Relaxed point defects in ZnGeTeO6 (P321)

Each is one defect in a periodic cell, named by the atoms that it adds and removes. Nearby atoms may have rearranged, and its site needn't be the most stable one. Unless it was free, the lattice is the bulk crystal's, which may come from another functional.

Zn in place of one Te atom (Ge9O54Te8Zn10, charge -3, atomic moments summing to 0.9 μB), relaxed in r2SCAN:
81
Lattice="8.4855 0 -4.5525 -4.2428 7.3487 -4.5525 4.2428 7.3487 4.5525" pbc="T T T"
O 7.197 3.941 -5.772
O 4.187 4.046 -5.805
O -0.185 6.493 -5.772
O 7.128 8.949 -5.806
O 1.412 9.047 -5.806
O 5.717 11.611 -5.771
O 5.618 6.546 -5.596
O 2.861 6.556 -5.596
O 4.248 8.94 -5.597
Zn 5.778 4.657 -4.559
Zn 1.145 7.364 -4.559
Zn 5.805 10.023 -4.559
Te 4.242 7.348 -4.546
O 7.055 0.779 -3.412
O 4.245 5.77 -3.446
O 2.875 8.134 -3.446
O 5.607 8.139 -3.445
O -2.855 8.194 -3.414
O 8.524 13.066 -3.411
O 5.711 3.069 -3.338
O 8.418 3.276 -3.277
O 2.96 3.449 -3.331
O 1.438 5.697 -3.254
O 7.075 5.743 -3.254
O -1.371 5.766 -3.278
O -0.199 8.215 -3.339
O 8.259 8.186 -3.331
O 1.507 10.406 -3.331
O 4.215 10.602 -3.254
O 7.213 10.758 -3.338
O 5.681 12.999 -3.277
Ge 7.189 2.18 -2.331
Te 4.235 2.425 -2.327
Ge 2.935 5.085 -2.26
Ge 6.856 7.346 -2.26
Ge -1.706 7.378 -2.33
Ge 2.937 9.611 -2.26
Te -0.017 9.814 -2.327
Te 8.508 9.802 -2.326
Ge 7.244 12.482 -2.33
Te -0.009 4.917 -2.227
Te 8.474 4.881 -2.227
Te 4.263 12.245 -2.227
O 2.857 1.601 -1.286
O 4.202 4.072 -1.29
O 7.1 8.95 -1.289
O 1.426 9.02 -1.29
O 9.913 9.02 -1.286
O -0.041 11.422 -1.286
O 0.021 1.637 -1.151
O 7.204 3.876 -1.221
O 1.494 4.301 -1.209
O -0.245 6.519 -1.221
O 8.256 6.49 -1.209
O 2.979 11.251 -1.208
O 5.768 11.647 -1.221
O 1.407 13.858 -1.15
O 5.601 6.547 -1.094
O 11.301 6.549 -1.148
O 2.87 6.572 -1.094
O 4.257 8.925 -1.095
Zn 1.464 2.552 0
Zn 5.81 4.655 -0.003
Zn 1.127 7.336 -0.003
Te 4.243 7.348 0.006
Zn 9.783 7.338 0.002
Zn 5.79 10.05 -0.003
Zn 1.479 12.152 0.001
O 4.251 5.749 1.044
O 2.854 8.14 1.043
O 5.622 8.154 1.045
O 2.957 3.461 1.214
O 8.249 8.177 1.213
O 1.52 10.403 1.214
O 1.393 5.651 1.259
O 7.138 5.727 1.258
O 4.198 10.665 1.258
Ge 2.941 5.148 2.315
Ge 6.798 7.318 2.315
Ge 2.989 9.575 2.314
Zn 4.243 7.347 4.538

Zn in place of one Ge atom (Ge8O54Te9Zn10, charge -2), loosely relaxed in r2SCAN:
81
Lattice="8.4855 0 -4.5525 -4.2428 7.3487 -4.5525 4.2428 7.3487 4.5525" pbc="T T T"
O 1.441 9.014 -5.853
O 7.204 3.859 -5.782
O 4.2 4.068 -5.837
O -0.226 6.505 -5.793
O 7.164 9.066 -5.745
O 5.746 11.674 -5.744
O 2.825 6.569 -5.62
O 4.257 8.899 -5.639
O 5.52 6.437 -5.534
Zn 5.81 4.668 -4.568
Zn 5.836 10.019 -4.585
Te 4.234 7.311 -4.529
Zn 1.109 7.353 -4.508
O -2.955 8.27 -3.57
O 7.079 0.793 -3.487
O 2.873 8.135 -3.462
O 8.5 13.154 -3.461
O 2.993 3.441 -3.353
O -1.345 5.635 -3.357
O 4.215 5.762 -3.396
O 5.592 8.147 -3.442
O -0.181 8.294 -3.403
O 5.756 3.059 -3.341
O 8.446 3.289 -3.261
O 1.44 5.668 -3.268
O 8.239 8.184 -3.323
O 1.529 10.424 -3.311
O 4.237 10.614 -3.275
O 7.223 10.828 -3.336
O 5.682 13.038 -3.271
O 7.082 5.738 -3.231
Ge 7.208 2.234 -2.277
Te 4.255 2.444 -2.334
Ge 2.916 5.08 -2.257
Zn -1.741 7.354 -2.269
Ge 6.823 7.35 -2.274
Ge 2.948 9.602 -2.287
Te -0.006 9.784 -2.305
Te 8.47 9.796 -2.33
Ge 7.207 12.476 -2.273
Te -0.031 4.913 -2.247
Te 8.492 4.907 -2.217
Te 4.259 12.245 -2.239
O 2.855 1.6 -1.318
O 4.205 4.056 -1.277
O 1.465 9.017 -1.284
O 7.075 8.959 -1.287
O 9.896 9.01 -1.301
O 0.019 11.474 -1.302
O -0.025 1.571 -1.156
O 7.231 3.886 -1.199
O 1.505 4.255 -1.242
O 8.24 6.504 -1.196
O 3.011 11.234 -1.219
O 5.757 11.655 -1.219
O -0.192 6.403 -1.146
O 5.606 6.54 -1.078
O 2.866 6.552 -1.07
O 11.356 6.573 -1.086
O 4.263 8.92 -1.094
O 1.362 13.904 -1.112
Te 0.007 0.038 -0.019
Zn 1.574 2.688 0.003
Zn 5.787 4.639 0.008
Zn 1.106 7.336 -0.039
Te 4.236 7.347 -0.004
Zn 9.632 7.355 -0.011
Zn 5.78 10.053 0.016
Zn 1.588 12.02 0.007
O 4.263 5.78 1.085
O 2.853 8.121 1.066
O 5.614 8.14 1.07
O 2.984 3.493 1.227
O 8.254 8.197 1.194
O 1.484 10.371 1.193
O 1.436 5.694 1.311
O 7.101 5.737 1.277
O 4.225 10.585 1.286
Ge 2.937 9.6 2.248
Ge 2.966 5.098 2.289
Ge 6.839 7.343 2.269

Zn in place of one Ge atom (Ge8O54Te9Zn10, charge -1, atomic moments summing to 0.9 μB), loosely relaxed in r2SCAN:
81
Lattice="8.4855 0 -4.5525 -4.2428 7.3487 -4.5525 4.2428 7.3487 4.5525" pbc="T T T"
O 1.439 9.012 -5.85
O 7.209 3.868 -5.774
O 4.195 4.069 -5.843
O -0.234 6.501 -5.774
O 7.136 9.029 -5.797
O 5.75 11.658 -5.757
O 2.833 6.566 -5.621
O 4.261 8.9 -5.645
O 5.54 6.447 -5.544
Zn 5.8 4.665 -4.561
Zn 5.809 10.02 -4.572
Zn 1.132 7.349 -4.531
Te 4.24 7.316 -4.537
O -2.941 8.249 -3.562
O 7.082 0.791 -3.488
O 2.874 8.133 -3.465
O 5.597 8.153 -3.452
O 8.5 13.148 -3.461
O 4.225 5.767 -3.405
O -0.18 8.27 -3.395
O 5.752 3.055 -3.341
O 8.446 3.283 -3.266
O 2.984 3.448 -3.343
O -1.365 5.674 -3.305
O 1.434 5.673 -3.255
O 8.24 8.193 -3.341
O 1.534 10.422 -3.326
O 4.226 10.616 -3.268
O 7.218 10.819 -3.349
O 5.677 13.038 -3.27
O 7.083 5.738 -3.241
Ge 7.204 2.234 -2.279
Te 4.251 2.444 -2.329
Ge 2.932 5.087 -2.258
Ge 6.827 7.349 -2.279
Zn -1.707 7.353 -2.274
Ge 2.955 9.596 -2.281
Te 0.015 9.796 -2.331
Te 8.47 9.798 -2.333
Ge 7.198 12.471 -2.277
Te -0.006 4.898 -2.218
Te 8.488 4.902 -2.223
Te 4.254 12.248 -2.234
O 2.853 1.601 -1.307
O 4.207 4.061 -1.276
O 1.453 9.016 -1.288
O 7.079 8.956 -1.292
O 9.897 9.012 -1.304
O -0.005 11.445 -1.291
O -0.016 1.57 -1.154
O 7.233 3.882 -1.203
O 1.512 4.264 -1.219
O -0.193 6.425 -1.153
O 8.243 6.502 -1.205
O 2.998 11.238 -1.213
O 5.754 11.654 -1.218
O 5.606 6.545 -1.08
O 2.866 6.556 -1.068
O 11.353 6.567 -1.087
O 4.262 8.924 -1.09
O 1.361 13.891 -1.101
Te 0 0.031 -0.017
Zn 1.574 2.678 0.009
Zn 5.797 4.653 -0.007
Zn 1.129 7.344 -0.021
Te 4.241 7.348 0
Zn 9.624 7.355 -0.009
Zn 5.79 10.049 0.009
Zn 1.57 12.024 0.002
O 4.264 5.778 1.091
O 2.855 8.127 1.069
O 5.61 8.147 1.078
O 2.99 3.484 1.22
O 8.248 8.196 1.202
O 1.49 10.389 1.196
O 1.432 5.691 1.302
O 7.098 5.74 1.283
O 4.21 10.613 1.279
Ge 2.958 5.102 2.282
Ge 6.837 7.345 2.275
Ge 2.933 9.599 2.256

Te in place of one O atom (Ge9O53Te10Zn9, charge +2), loosely relaxed in r2SCAN:
81
Lattice="8.4855 0 -4.5525 -4.2428 7.3487 -4.5525 4.2428 7.3487 4.5525" pbc="T T T"
O 4.17 4.094 -5.963
O 7.08 8.955 -5.824
O -0.278 6.49 -5.728
O 1.424 8.992 -5.737
O 5.808 11.673 -5.737
O 2.862 6.6 -5.609
O 5.613 6.7 -5.621
O 4.238 8.943 -5.597
Zn 5.615 3.631 -4.87
Zn 1.093 7.341 -4.552
Zn 5.727 10.072 -4.55
Te 4.161 7.417 -4.477
Te 6.817 5.693 -4.019
O 7.067 0.797 -3.486
O -2.926 8.189 -3.512
O 4.255 5.836 -3.412
O 2.799 8.149 -3.407
O 8.248 8.226 -3.413
O 5.505 8.307 -3.42
O 7.189 10.875 -3.441
O 8.505 13.173 -3.439
O 3.05 3.479 -3.302
O -0.229 8.151 -3.252
O 1.517 10.381 -3.286
O 5.641 13.084 -3.267
O 5.75 2.99 -3.161
O 8.531 3.124 -3.196
O 1.435 5.758 -3.187
O 4.183 10.646 -3.25
O -1.37 5.79 -3.147
Te 8.463 9.854 -2.516
Ge -1.746 7.463 -2.363
Te 0.053 4.839 -2.276
Te 0.02 9.799 -2.273
Ge 7.156 12.533 -2.308
Ge 7.205 2.216 -2.216
Te 4.214 2.421 -2.181
Te 8.603 4.861 -2.237
Ge 2.993 5.108 -2.228
Ge 6.801 7.502 -2.192
Ge 2.953 9.611 -2.225
Te 4.236 12.262 -2.22
O -1.172 3.76 -1.316
O 8.241 6.553 -1.282
O 7.13 9.07 -1.323
O 9.88 9.128 -1.331
O 0.006 11.441 -1.26
O 2.808 1.585 -1.21
O 7.243 3.916 -1.219
O 4.222 4.085 -1.211
O 1.528 4.279 -1.222
O 1.429 8.992 -1.238
O 2.996 11.25 -1.182
O 5.772 11.699 -1.226
O 0.009 1.556 -1.143
O 2.897 6.566 -1.057
O 5.639 6.561 -1.096
O 11.333 6.578 -1.094
O 4.275 8.932 -1.064
O 1.346 13.894 -1.064
O -0.32 6.29 -0.868
Zn 1.549 2.713 0.048
Zn 5.857 4.622 0.048
Zn 1.251 7.346 0.028
Te 4.292 7.345 0.002
Zn 9.56 7.361 0.01
Te 12.678 7.367 -0.026
Zn 5.871 10.084 -0.009
Zn 1.58 12.073 -0.034
O 4.347 5.781 1.097
O 2.885 8.095 1.078
O 5.632 8.173 1.081
O 1.548 10.423 1.131
O 3.024 3.447 1.237
O 4.263 10.621 1.189
O 1.577 5.681 1.286
O 7.095 5.76 1.292
O 8.232 8.222 1.275
Ge 3.003 9.547 2.169
Ge 3.042 5.118 2.273
Ge 6.813 7.341 2.295

Te in place of one O atom (Ge9O53Te10Zn9, charge +4), loosely relaxed in r2SCAN:
81
Lattice="8.4855 0 -4.5525 -4.2428 7.3487 -4.5525 4.2428 7.3487 4.5525" pbc="T T T"
O 1.452 9.065 -5.935
O 7.253 3.803 -5.764
O 4.192 4.108 -5.831
O -0.225 6.545 -5.8
O 7.046 8.931 -5.803
O 5.77 11.688 -5.708
O 2.889 6.547 -5.553
O 5.582 6.535 -5.574
O 4.314 8.93 -5.581
Zn 5.813 4.643 -4.869
Zn 1.101 7.376 -4.553
Te 4.241 7.352 -4.505
Zn 5.822 10.07 -4.483
O 7.094 0.842 -3.495
O 2.871 8.118 -3.463
O -2.913 8.162 -3.452
O 8.415 8.299 -3.507
O 5.614 8.116 -3.382
O 1.452 10.291 -3.41
O 7.286 10.853 -3.375
O 8.507 13.163 -3.448
O 2.942 3.499 -3.319
O 1.313 5.684 -3.322
O 7.018 5.703 -3.279
O -0.284 8.151 -3.323
O 4.207 10.672 -3.309
O 5.714 13.1 -3.286
O 8.435 3.248 -3.248
O -1.486 5.741 -3.246
O 4.275 5.763 -3.234
O 5.664 3.489 -3.135
Zn 1.433 12.143 -2.953
Ge 7.131 7.52 -2.562
Te 4.175 2.406 -2.369
Te 8.575 9.884 -2.361
Te -0.09 4.882 -2.26
Te 8.609 4.866 -2.261
Ge 2.702 5.123 -2.267
Ge -1.693 7.344 -2.274
Ge 2.944 9.616 -2.298
Te -0.05 9.73 -2.308
Te 4.308 12.301 -2.265
Ge 7.202 12.492 -2.298
Ge 7.302 2.129 -2.231
Te 5.649 5.046 -1.702
O 7.168 8.955 -1.4
O 2.863 11.381 -1.376
O 8.149 6.501 -1.306
O 1.427 9.038 -1.296
O 9.942 9.032 -1.31
O 0.038 11.441 -1.33
O 2.9 1.604 -1.245
O 7.272 3.899 -1.184
O 4.07 4.02 -1.179
O 1.413 4.285 -1.22
O -0.322 6.454 -1.193
O 5.777 11.678 -1.247
O 0.055 1.57 -1.107
O 2.768 6.546 -1.124
O 11.325 6.591 -1.062
O 4.223 9.085 -1.109
O 1.366 13.887 -1.116
Zn 1.214 7.334 -0.164
Te 4.317 7.394 -0.08
Zn 9.632 7.364 -0.064
Zn 1.565 2.678 -0.008
Zn 5.773 10.071 -0.028
Zn 1.563 12.028 0.059
O 2.917 8.109 1.024
O 5.666 8.25 1.135
O 8.286 8.256 1.115
O 4.146 5.793 1.156
O 7.187 5.879 1.196
O 1.58 10.426 1.198
O 4.186 10.638 1.229
O 2.922 3.434 1.274
O 1.431 5.7 1.267
Ge 3.014 9.524 2.211
Ge 2.941 5.115 2.32
Ge 6.83 7.404 2.286
Te 4.246 7.362 4.533

Te in place of one O atom (Ge9O53Te10Zn9, charge +6), loosely relaxed in r2SCAN:
81
Lattice="8.4855 0 -4.5525 -4.2428 7.3487 -4.5525 4.2428 7.3487 4.5525" pbc="T T T"
O 4.132 4.047 -5.915
O 7.081 8.902 -5.876
O 1.386 8.993 -5.92
O -0.236 6.463 -5.789
O 7.194 3.884 -5.729
O 2.815 6.55 -5.721
O 4.206 8.938 -5.695
O 5.883 11.602 -5.676
O 5.73 6.606 -5.54
Zn 5.546 4.375 -4.715
Zn 1.086 7.339 -4.582
Te 4.065 7.371 -4.619
Zn 5.787 10.002 -4.553
Te 7.003 6.844 -3.907
O 5.607 8.144 -3.598
O 8.326 8.172 -3.556
O 7.138 0.79 -3.502
O 4.287 5.781 -3.54
O 2.818 8.121 -3.464
O -2.899 8.204 -3.531
O 5.73 3.022 -3.378
O 2.95 3.453 -3.399
O -0.214 8.201 -3.36
O 1.505 10.362 -3.383
O 7.213 10.716 -3.374
O 5.673 13.022 -3.353
O 8.533 13.135 -3.44
O 8.441 3.301 -3.254
O 4.19 10.619 -3.349
O 1.374 5.717 -3.227
O -1.379 5.763 -3.206
Ge -1.653 7.432 -2.48
Te 4.209 2.46 -2.371
Ge 7.171 12.42 -2.378
Ge 7.147 2.237 -2.335
Ge 2.928 5.091 -2.334
Ge 2.949 9.626 -2.309
Te 8.458 9.746 -2.34
Te 0.02 9.811 -2.329
Te 4.258 12.242 -2.315
Te -0.014 4.85 -2.207
Te 8.646 4.779 -2.063
O 2.859 1.594 -1.314
O 7.147 3.987 -1.268
O 4.178 4.079 -1.349
O 1.458 9.041 -1.311
O 9.883 8.956 -1.32
O 2.976 11.282 -1.297
O 0.011 11.421 -1.292
O 5.747 11.684 -1.294
O 1.502 4.321 -1.21
O 8.384 6.497 -1.199
O 2.898 6.558 -1.157
O 7.118 8.952 -1.223
O 0.044 1.544 -1.147
O 11.394 6.549 -1.117
O 4.273 8.933 -1.114
O -0.281 6.522 -0.999
O 5.678 6.528 -1.033
O 1.357 13.816 -1.049
Ge 7.101 7.395 -0.268
Te 4.217 7.337 -0.058
Zn 1.366 7.426 -0.138
Zn 5.673 10.188 -0.058
Zn 1.554 2.737 -0.015
Zn 5.634 4.559 0.001
Zn 9.865 7.35 0.01
Zn 1.558 11.919 0.012
O 5.771 8.08 0.966
O 4.268 5.779 1.056
O 2.911 8.094 1.081
O 8.254 8.123 1.094
O 2.986 3.466 1.216
O 7.097 5.88 1.176
O 1.494 10.33 1.219
O 1.391 5.668 1.345
O 4.167 10.612 1.285
Ge 3.039 5.103 2.261
Ge 2.937 9.558 2.273
Ge 6.819 7.298 2.493
Te 4.25 7.336 4.529

Te in place of one O atom (Ge9O53Te10Zn9, charge -2), loosely relaxed in r2SCAN:
81
Lattice="8.4855 0 -4.5525 -4.2428 7.3487 -4.5525 4.2428 7.3487 4.5525" pbc="T T T"
O 4.184 4.143 -5.907
O 5.882 6.635 -5.903
O 7.161 8.969 -5.916
O -0.247 6.477 -5.786
O 1.457 8.919 -5.75
O 2.775 6.548 -5.714
O 5.775 11.663 -5.722
O 4.272 8.972 -5.629
Zn 5.822 10.033 -4.562
Zn 1.207 7.236 -4.535
Te 4.275 7.377 -4.499
Zn 4.95 4.363 -4.203
Te 7.014 5.795 -4.128
O -2.846 8.179 -3.57
O 7.105 0.764 -3.469
O -1.288 5.737 -3.494
O -0.197 8.324 -3.501
O 8.507 13.146 -3.491
O 1.527 5.507 -3.378
O 2.813 8.156 -3.415
O 8.323 8.296 -3.361
O 7.262 10.87 -3.378
O 3.072 3.354 -3.283
O 5.62 8.479 -3.304
O 1.522 10.453 -3.324
O 4.168 10.644 -3.295
O 5.617 13.025 -3.336
O 5.706 2.88 -3.239
O 8.506 3.144 -3.196
O 4.13 5.71 -3.089
Ge -1.513 7.396 -2.506
Te 0.029 4.874 -2.414
Te 8.536 9.866 -2.375
Ge 2.955 9.592 -2.281
Te 0.034 9.849 -2.338
Te 4.231 12.239 -2.256
Ge 7.143 12.522 -2.336
Ge 7.222 2.21 -2.22
Te 4.239 2.32 -2.161
Te 8.512 4.886 -2.164
Ge 6.787 7.503 -2.223
Ge 2.902 5.021 -2.074
O 0.057 6.611 -1.615
O -1.202 3.9 -1.369
O 1.428 9.054 -1.279
O 9.939 9.108 -1.285
O -0.013 11.469 -1.281
O 5.741 11.612 -1.283
O 2.772 1.54 -1.245
O 7.193 3.844 -1.156
O 1.448 4.273 -1.207
O 8.247 6.576 -1.175
O 7.198 9.049 -1.229
O 2.99 11.234 -1.215
O 0.009 1.587 -1.106
O 4.173 3.925 -1.109
O 11.35 6.599 -1.078
O 4.24 8.927 -1.058
O 1.329 13.881 -1.111
O 2.814 6.553 -0.954
O 5.609 6.595 -1.022
Te -0.007 0.024 -0.013
Zn 5.805 4.676 -0.011
Zn 1.132 7.33 -0.004
Te 4.227 7.367 0.037
Zn 9.606 7.416 -0.007
Zn 5.866 10.046 -0.011
Zn 1.562 12.031 -0.044
Zn 1.517 2.719 0.072
O 4.304 5.795 1.122
O 2.864 8.145 1.121
O 5.604 8.166 1.104
O 2.98 3.503 1.238
O 1.55 10.446 1.172
O 4.282 10.555 1.186
O 1.529 5.722 1.34
O 7.056 5.726 1.285
O 8.233 8.138 1.283
Ge 2.982 9.616 2.248
Ge 2.978 5.141 2.289
Ge 6.798 7.307 2.269

Te in place of one O atom (Ge9O53Te10Zn9, charge +3, atomic moments summing to 0.8 μB), loosely relaxed in r2SCAN:
81
Lattice="8.4855 0 -4.5525 -4.2428 7.3487 -4.5525 4.2428 7.3487 4.5525" pbc="T T T"
O 4.229 4.083 -5.872
O 1.455 9.07 -5.891
O 7.221 3.871 -5.808
O -0.199 6.573 -5.809
O 7.027 8.93 -5.822
O 5.672 11.691 -5.8
O 5.579 6.536 -5.656
O 2.865 6.571 -5.675
O 4.267 8.939 -5.676
Zn 5.782 4.652 -4.67
Zn 1.119 7.408 -4.564
Te 4.217 7.356 -4.593
Zn 5.756 10.093 -4.544
O 7.092 0.735 -3.514
O -2.902 8.143 -3.497
O 2.845 8.172 -3.529
O 5.578 8.161 -3.472
O 8.342 8.242 -3.472
O 8.525 13.115 -3.508
O 5.802 3.096 -3.378
O 3.028 3.519 -3.379
O 7.047 5.723 -3.369
O 4.265 5.825 -3.437
O 7.239 10.806 -3.359
O 8.454 3.236 -3.339
O 1.37 5.702 -3.345
O -1.392 5.768 -3.283
O -0.285 8.182 -3.347
O 1.437 10.428 -3.296
O 4.148 10.707 -3.301
O 5.703 13.039 -3.308
Ge 6.998 7.424 -2.584
Ge 7.225 2.149 -2.366
Te 4.293 2.467 -2.43
Te 8.496 4.886 -2.391
Ge 2.864 5.188 -2.365
Te -0.007 4.899 -2.253
Ge -1.693 7.336 -2.285
Ge 2.925 9.608 -2.323
Te -0.078 9.736 -2.304
Te 8.51 9.802 -2.337
Zn 1.37 12.301 -2.262
Ge 7.221 12.46 -2.313
Te 4.322 12.299 -2.218
O 7.092 8.887 -1.387
O 2.955 1.696 -1.291
O 7.269 3.844 -1.296
O 4.209 4.129 -1.343
O 1.521 4.309 -1.273
O 8.114 6.458 -1.307
O 1.417 9.035 -1.307
O 9.918 8.98 -1.317
O 2.898 11.394 -1.255
O -0.272 6.487 -1.228
O 2.801 6.591 -1.158
O -0.1 11.398 -1.246
O 5.789 11.656 -1.229
O 0.031 1.583 -1.109
O 11.339 6.563 -1.1
O 4.216 9.097 -1.134
O 1.416 13.965 -1.137
Te 5.804 4.961 -0.516
Zn 1.585 2.687 -0.07
Zn 9.605 7.315 -0.096
Zn 1.201 7.351 -0.139
Te 4.283 7.442 -0.096
Zn 5.814 10.072 0.018
Zn 1.586 11.997 0.318
O 2.911 8.126 1.037
O 8.293 8.236 1.13
O 5.668 8.282 1.128
O 2.926 3.434 1.233
O 1.406 5.713 1.212
O 4.164 5.75 1.177
O 1.529 10.322 1.19
O 4.191 10.642 1.237
O 7.145 5.86 1.27
Ge 2.982 9.565 2.24
Ge 2.844 5.084 2.274
Ge 6.903 7.508 2.25
Te 4.24 7.355 4.51

Te in place of one O atom (Ge9O53Te10Zn9, charge +5, atomic moments summing to 0.8 μB), loosely relaxed in r2SCAN:
81
Lattice="8.4855 0 -4.5525 -4.2428 7.3487 -4.5525 4.2428 7.3487 4.5525" pbc="T T T"
O 4.134 4.058 -5.915
O 7.071 8.903 -5.866
O 1.384 8.982 -5.922
O -0.236 6.458 -5.778
O 5.796 11.649 -5.79
O 7.192 3.888 -5.724
O 2.803 6.542 -5.709
O 4.209 8.915 -5.71
O 5.699 6.612 -5.561
Zn 5.547 4.397 -4.709
Zn 1.083 7.342 -4.578
Te 4.057 7.382 -4.623
Zn 5.74 10.087 -4.626
Te 6.965 6.894 -3.882
O 5.565 8.209 -3.614
O 7.128 0.775 -3.497
O 4.289 5.791 -3.538
O 2.804 8.121 -3.466
O -2.888 8.182 -3.537
O 8.328 8.185 -3.542
O 5.725 3.026 -3.383
O 2.953 3.455 -3.393
O 1.51 10.356 -3.354
O 7.195 10.719 -3.378
O 8.529 13.129 -3.437
O 8.472 3.203 -3.283
O -0.213 8.185 -3.338
O 4.184 10.61 -3.327
O 5.67 13.003 -3.345
O 1.377 5.717 -3.22
O -1.38 5.757 -3.202
Ge -1.662 7.421 -2.46
Te 4.215 2.458 -2.364
Ge 7.164 12.421 -2.374
Ge 7.162 2.25 -2.331
Ge 2.931 5.088 -2.33
Ge 2.947 9.609 -2.287
Te 0.019 9.802 -2.314
Te 8.454 9.758 -2.342
Te 4.25 12.234 -2.307
Te 8.558 4.847 -2.236
Te -0.014 4.858 -2.194
O 2.858 1.597 -1.303
O 4.185 4.08 -1.347
O 1.452 9.017 -1.289
O 9.885 8.976 -1.32
O 2.976 11.27 -1.276
O -0.021 11.414 -1.282
O 5.74 11.682 -1.281
O 0.046 1.538 -1.153
O 7.181 3.894 -1.249
O 1.506 4.315 -1.209
O 2.92 6.562 -1.17
O 7.112 8.985 -1.211
O 11.408 6.543 -1.115
O 8.42 6.553 -1.13
O 4.279 8.92 -1.104
O -0.291 6.513 -0.992
O 5.703 6.534 -1.036
O 1.361 13.815 -1.045
Ge 7.123 7.414 -0.271
Zn 1.375 7.373 -0.097
Zn 1.55 2.73 0.003
Zn 5.689 4.522 -0.027
Te 4.233 7.317 -0.046
Zn 9.872 7.325 0.005
Zn 5.669 10.186 -0.05
Zn 1.541 11.92 0.004
O 5.783 8.079 0.97
O 4.306 5.761 1.056
O 2.934 8.105 1.081
O 8.253 8.131 1.119
O 3.01 3.443 1.201
O 7.098 5.869 1.197
O 1.493 10.34 1.216
O 1.515 5.716 1.271
O 4.171 10.618 1.295
Ge 3.01 5.098 2.24
Ge 2.938 9.562 2.277
Ge 6.825 7.298 2.498
Te 4.245 7.335 4.531

Te in place of one Zn atom (Ge9O54Te10Zn8, charge +4), loosely relaxed in r2SCAN:
81
Lattice="8.4855 0 -4.5525 -4.2428 7.3487 -4.5525 4.2428 7.3487 4.5525" pbc="T T T"
O 7.131 8.903 -5.954
O 4.197 4.082 -5.857
O 5.766 11.659 -5.784
O 7.203 3.868 -5.746
O 5.58 6.482 -5.65
O 1.405 8.898 -5.744
O -0.082 6.535 -5.638
O 2.798 6.611 -5.57
O 4.288 8.9 -5.612
Te 1.251 7.343 -4.552
Zn 5.806 10.068 -4.587
Zn 5.797 4.574 -4.509
Te 4.351 7.343 -4.527
O 4.26 5.766 -3.478
O -2.846 8.145 -3.473
O 2.785 8.092 -3.521
O -0.086 8.181 -3.481
O 7.136 0.759 -3.419
O 2.977 3.505 -3.355
O 1.4 5.789 -3.363
O 5.61 8.177 -3.434
O 7.23 10.764 -3.375
O 8.509 13.132 -3.447
O 5.755 2.955 -3.253
O 8.477 3.268 -3.29
O -1.406 5.749 -3.301
O 7.074 5.726 -3.253
O 8.222 8.173 -3.327
O 1.54 10.41 -3.334
O 4.187 10.606 -3.262
O 5.677 13.055 -3.262
Ge 7.2 12.365 -2.375
Ge 7.275 2.238 -2.308
Te 4.179 2.45 -2.336
Ge -1.72 7.292 -2.275
Te 8.491 9.767 -2.313
Te 0.017 9.875 -2.318
Te 4.278 12.222 -2.251
Te -0.074 4.874 -2.223
Te 8.492 4.895 -2.235
Ge 3.003 5.107 -2.24
Ge 6.853 7.33 -2.233
Ge 2.924 9.679 -2.184
O 2.817 1.61 -1.276
O 4.224 4.047 -1.269
O 1.509 4.37 -1.303
O -0.247 6.518 -1.279
O 7.096 8.945 -1.263
O 1.406 9.015 -1.303
O 9.919 9.005 -1.266
O -0.038 11.464 -1.284
O 7.243 3.833 -1.216
O 8.228 6.464 -1.18
O 3.009 11.3 -1.17
O 5.777 11.673 -1.224
O 0.024 1.587 -1.089
O 5.592 6.533 -1.076
O 2.85 6.585 -1.14
O 11.359 6.587 -1.08
O 4.236 8.919 -1.132
O 1.395 13.908 -1.085
Te 0.007 0.008 -0.007
Zn 1.539 2.735 -0.013
Zn 5.832 4.676 -0.019
Zn 1.093 7.337 0.026
Te 4.212 7.346 -0.023
Zn 9.614 7.361 -0.031
Zn 5.797 10.045 -0.032
Zn 1.522 11.982 0.03
O 5.557 8.204 1.044
O 4.262 5.779 1.073
O 2.844 8.117 1.06
O 3.001 3.457 1.181
O 1.505 10.363 1.217
O 1.425 5.681 1.267
O 8.231 8.174 1.262
O 4.202 10.629 1.278
O 7.128 5.802 1.39
Ge 6.707 7.422 2.224
Ge 2.942 5.146 2.264
Ge 2.94 9.558 2.267
